Relaxed structures: Pa-3 SrN2O6(111) on P63/mmc SrIn2P2(0001)

1 cell of SrN2O6(111) on 7 of SrIn2P2(0001), with [1-10] along [5-4-10]; the film is strained by +0.0% and +0.0% in the plane and +0.3% along its normal. The learned potential PET-MAD placed the film on the substrate, for up to three pairs of terminations. DFT then relaxed up to 6 Å on each side of the interface, with the rest of the substrate held and the rest of the film rigid, and the same atoms of each slab alone.

The interface (In42N40O120P42Sr41), relaxed in r2SCAN+rVV10:
285
Lattice="-2.0538 10.6718 0 -8.2152 -7.1145 0 0 0 61.44" pbc="T T F"
In -8.216 -2.37 6.614
In -4.108 -2.37 6.614
In -6.162 1.188 6.614
In -2.054 1.188 6.614
In -8.216 4.745 6.614
In -4.108 4.745 6.614
In -2.054 8.302 6.614
P -8.215 -4.74 7.826
P -6.161 -1.183 7.826
P -2.054 -1.183 7.826
P -8.215 2.375 7.826
P -4.108 2.375 7.826
P -6.161 5.932 7.826
P -2.054 5.932 7.826
Sr -6.161 -3.556 9.753
Sr -8.215 0.002 9.753
Sr -4.107 0.002 9.753
Sr 0 0.002 9.753
Sr -6.161 3.559 9.753
Sr -2.054 3.559 9.753
Sr -4.107 7.116 9.753
P -8.215 -2.372 11.736
P -4.108 -2.372 11.736
P -6.161 1.186 11.736
P -2.054 1.186 11.736
P -8.215 4.743 11.736
P -4.108 4.743 11.736
P -2.054 8.3 11.736
In -8.215 -4.743 12.87
In -6.161 -1.186 12.87
In -2.054 -1.186 12.87
In -8.215 2.372 12.87
In -4.108 2.372 12.87
In -6.161 5.929 12.87
In -2.054 5.929 12.87
In -8.215 -4.743 15.649
In -6.161 -1.186 15.649
In -2.054 -1.186 15.649
In -8.215 2.372 15.649
In -4.108 2.372 15.649
In -6.161 5.929 15.649
In -2.054 5.929 15.649
P -8.215 -2.372 16.784
P -4.108 -2.372 16.784
P -6.161 1.186 16.784
P -2.054 1.186 16.784
P -8.215 4.743 16.784
P -4.108 4.743 16.784
P -2.054 8.3 16.784
Sr -6.161 -3.557 18.73
Sr -8.215 0 18.73
Sr -4.108 0 18.73
Sr 0 0 18.73
Sr -6.161 3.557 18.73
Sr -2.054 3.557 18.73
Sr -4.108 7.115 18.73
P -8.215 -4.743 20.676
P -6.161 -1.186 20.676
P -2.054 -1.186 20.676
P -8.215 2.372 20.676
P -4.108 2.372 20.676
P -6.161 5.929 20.676
P -2.054 5.929 20.676
In -8.215 -2.372 21.81
In -4.108 -2.372 21.81
In -6.161 1.186 21.81
In -2.054 1.186 21.81
In -8.215 4.743 21.81
In -4.108 4.743 21.81
In -2.054 8.3 21.81
In -8.215 -2.372 24.589
In -4.108 -2.372 24.589
In -6.161 1.186 24.589
In -2.054 1.186 24.589
In -8.215 4.743 24.589
In -4.108 4.743 24.589
In -2.054 8.3 24.589
P -8.215 -4.743 25.724
P -6.161 -1.186 25.724
P -2.054 -1.186 25.724
P -8.215 2.372 25.724
P -4.108 2.372 25.724
P -6.161 5.929 25.724
P -2.054 5.929 25.724
Sr -6.143 -3.493 27.643
Sr -0.064 -0.017 27.643
Sr -6.114 3.51 27.643
Sr -8.196 -0.033 27.683
Sr -4.108 0 27.745
Sr -2.092 3.558 27.683
Sr -4.087 7.149 27.684
P -4.096 -2.306 29.643
P -6.111 1.145 29.642
P -2.114 1.165 29.642
P -8.214 4.744 29.559
P -8.18 -2.324 29.663
P -4.082 4.692 29.663
P -2.11 8.305 29.666
In -8.283 -4.725 30.366
In -8.194 2.303 30.368
In -6.111 5.981 30.366
In -2.052 5.928 30.786
In -6.094 -1.217 31.191
In -2.059 -1.109 31.189
In -4.167 2.33 31.189
O -7.679 -5.014 32.596
O -8.236 2.985 32.597
O -6.661 5.619 32.597
O -7.994 0.821 32.692
O -1.458 2.978 32.689
O -4.902 6.903 32.691
N -7.991 1.921 33.268
N -0.506 2.428 33.268
N -5.859 6.361 33.267
O -7.741 2.024 34.486
O -0.54 2.167 34.488
O -6.072 6.532 34.485
O -4.469 -1.184 34.642
O -2.873 0.297 34.642
O -4.954 0.939 34.644
Sr -8.208 4.76 34.644
O -1.155 5.064 34.571
O -3.253 5.615 34.575
N -2.045 5.946 34.59
O -1.729 7.158 34.573
Sr -7.146 -0.617 34.721
N -4.099 0.018 34.671
Sr -3.122 2.973 34.721
Sr -4.082 8.365 34.718
O -6.636 -3.211 34.995
O -5.626 3.826 34.992
O -2.091 10.106 34.994
N -6.236 -3.184 36.182
N -5.801 3.471 36.181
N -2.313 10.438 36.182
O -7.751 -6.496 36.739
O -5.857 -4.236 36.74
O -6.901 3.668 36.738
O -6.216 -2.099 36.811
O -1.208 -0.76 36.812
O -4.869 2.915 36.81
O -3.353 -2.869 36.984
O -6.965 0.815 36.985
O -1.969 2.109 36.986
O -8.637 -0.564 37.079
O -2.332 4.243 37.08
O -3.376 7.049 37.081
N -7.921 0.313 37.616
N -1.929 3.187 37.618
N -4.494 7.225 37.616
O -8.16 0.685 38.789
O -1.489 3.207 38.792
O -4.699 6.826 38.786
O -3.29 -0.945 38.983
O -5.331 -0.197 38.983
N -4.094 0.02 38.981
O -3.665 1.201 38.977
Sr -5.123 -2.947 39.126
Sr -1.014 0.613 39.129
Sr -6.147 2.392 39.126
Sr -2.041 5.948 39.127
O -6.961 -4.95 39.281
O -8.63 3.58 39.276
N -8.203 4.762 39.278
O -6.967 4.985 39.279
O -7.606 -2.059 39.461
O -4.137 4.092 39.469
O -2.599 8.69 39.466
N -7.808 -2.425 40.65
N -4.352 4.452 40.659
N -2.182 8.697 40.656
O -8.913 -2.186 41.203
O -3.583 5.283 41.21
O -1.838 7.619 41.208
O -6.904 -3.027 41.287
O -5.327 3.971 41.294
O -2.111 9.783 41.292
O -7.452 1.864 41.407
O -0.806 1.993 41.416
O -6.082 6.861 41.416
O -4.305 -1.653 41.499
O -2.54 0.676 41.498
O -5.445 1.02 41.491
N -6.55 1.258 42.045
N -3.959 -2.728 42.052
N -1.781 1.513 42.051
O -3.542 -2.721 43.242
O -6.753 0.897 43.236
O -1.998 1.871 43.239
O -7.385 -6.126 43.433
O -5.719 -4.728 43.427
O -7.397 3.798 43.433
N -8.201 4.763 43.431
Sr -8.2 -3.537 43.576
Sr -4.095 0.019 43.577
Sr -9.23 1.796 43.576
Sr -5.122 5.356 43.579
O -9.021 -0.944 43.729
O -2.468 4.766 43.726
N -2.042 5.947 43.728
O -2.853 6.908 43.731
O -6.19 -1.837 43.919
O -1.444 -0.873 43.911
O -4.652 2.761 43.916
N -6.406 -1.477 45.109
N -1.647 -1.239 45.1
N -4.236 2.769 45.106
O -7.381 -1.957 45.744
O -2.752 -1 45.653
O -5.637 -0.646 45.66
O -3.891 1.69 45.658
O -4.165 3.854 45.742
O -2.797 8.83 45.737
O -7.498 -4.909 45.941
O -8.136 0.932 45.865
O -1.291 3.05 45.857
O -8.413 3.09 45.949
O -6.648 5.419 45.948
O -4.913 6.736 45.865
N -8.604 -4.67 46.495
N -8.066 2.015 46.502
N -5.889 6.256 46.501
O -7.65 2.022 47.692
O -0.592 2.083 47.686
O -6.106 6.614 47.689
O -1.236 4.984 47.883
O -3.277 5.731 47.883
N -2.04 5.949 47.881
O -1.611 7.129 47.877
Sr -7.175 -0.573 48.029
Sr -3.069 2.982 48.026
Sr -8.203 4.762 48.027
Sr -4.093 8.321 48.026
O -4.522 -1.163 48.176
N -4.095 0.019 48.178
O -2.859 0.242 48.179
O -4.907 0.979 48.181
O -6.706 -3.168 48.366
O -5.552 3.87 48.361
O -2.083 10.021 48.37
N -5.723 3.516 49.546
N -2.314 10.363 49.547
N -6.31 -3.142 49.55
O -7.744 -6.578 50.111
O -5.954 -4.2 50.112
O -6.819 3.739 50.105
O -6.276 -2.057 50.166
O -1.224 -0.811 50.165
O -4.803 2.946 50.169
O -3.364 -2.822 50.382
O -6.916 0.804 50.383
O -1.995 2.101 50.397
O -8.665 -0.475 50.472
O -2.242 4.255 50.49
O -3.425 7.004 50.468
N -7.897 0.334 51.026
N -1.924 3.185 51.042
N -4.511 7.255 51.023
O -8.095 0.693 52.204
O -1.534 3.168 52.226
O -4.715 6.913 52.208
Sr -5.2 -2.916 52.405
Sr -1.015 0.538 52.395
Sr -6.101 2.463 52.41
O -7.621 -2.068 52.734
O -3.343 -0.955 52.735
O -8.492 3.558 52.73
O -4.174 4.169 52.735
N -8.219 4.775 52.747
O -7.026 5.146 52.737
Sr -2.044 5.98 52.677
O -7.082 -5.046 52.758
O -5.346 -0.135 52.752
N -4.107 0.036 52.763
O -3.635 1.19 52.771
O -2.573 8.703 52.751
N -7.614 -2.214 54.001
N -4.379 4.321 53.988
N -2.339 8.814 54.004
O -5.211 3.571 54.544
O -6.551 -2.568 54.552
O -8.653 -2.005 54.632
O -3.759 5.188 54.596
O -1.885 7.852 54.611
O -2.572 9.911 54.551
